Crystal record: SrCaGe2N2 (P4mm)

This crystal was built from CaGeN (P4/nmm; itself a constructed crystal) by making a 1 + 1 superlattice of Ca and Sr (100) planes (on the ordered crystal's own axes).

r2SCAN: meta-GGA DFT (our DFT code), gave the structure
HSE06: hybrid DFT (our DFT code), relaxed for itself
PBEsol: plane-wave DFT (our DFT code), relaxed for itself

Computing times, on virtual CPUs of a shared AMD EPYC server
Method | k-points | One run
r2SCAN (our DFT code) | 9×9×5 | 43 s on 1 CPU
r2SCAN (VASP) | 9×9×5 | not given
PBEsol (our DFT code) | 9×9×5 | 24 s on 1 CPU
rSCAN (GPAW) | 9×9×5 | not given
HSE06 (our DFT code) | 9×9×5 | 48 s on 4 CPUs
One run is the wall time to compute the 6-atom cell from scratch, at fixed geometry with those k-points, plus any analysis of its bands, orbitals and charges, which differs between methods.

HSE06 tends to make a metal's bands too wide and its moments too large, so a GGA is often nearer to measurement. The density of states is a broadened average over interpolated bands, and can be 20% or more from the value at the Fermi level itself.

The crystal is tetragonal (P4mm). Its primitive cell in JSON:
{"lattice_angstrom": [[-3.7646, 0.0, 0.0], [0.0, 0.0, -3.7646], [0.0, -7.3111, 0.0]], "species": ["N", "N", "Sr", "Ca", "Ge", "Ge"], "fractional": [[0.0, 0.5, 0.8198], [0.5, 0.0, 0.1779], [0.0, 0.5, 0.1607], [0.5, 0.0, 0.8415], [0.0, 0.5, 0.571], [0.5, 0.0, 0.4291]]}

At 0 K, PBEsol finds no imaginary vibration at the zone centre.

Property | Method and value
Formation energy (eV/atom) | r2SCAN gives −0.707, HSE06 gives −0.551, PBEsol gives −0.688
Volume per atom (Å³) | r2SCAN gives 17.27, HSE06 gives 17.19, PBEsol gives 16.87
Bulk modulus (GPa) | r2SCAN gives 78, HSE06 gives 79, PBEsol gives 80
Density of states within 0.4 eV of E_F (states/eV per atom) | r2SCAN gives 0.17, HSE06 gives 0.15, PBEsol gives 0.18
Shear modulus (GPa) | r2SCAN gives 44, HSE06 gives 45, PBEsol gives 46
Debye temperature from elasticity (K) | r2SCAN gives 387, HSE06 gives 391, PBEsol gives 395

It has no band gap in r2SCAN, and the states at the Fermi level are mainly Ge p and N p. It has none in HSE06 either.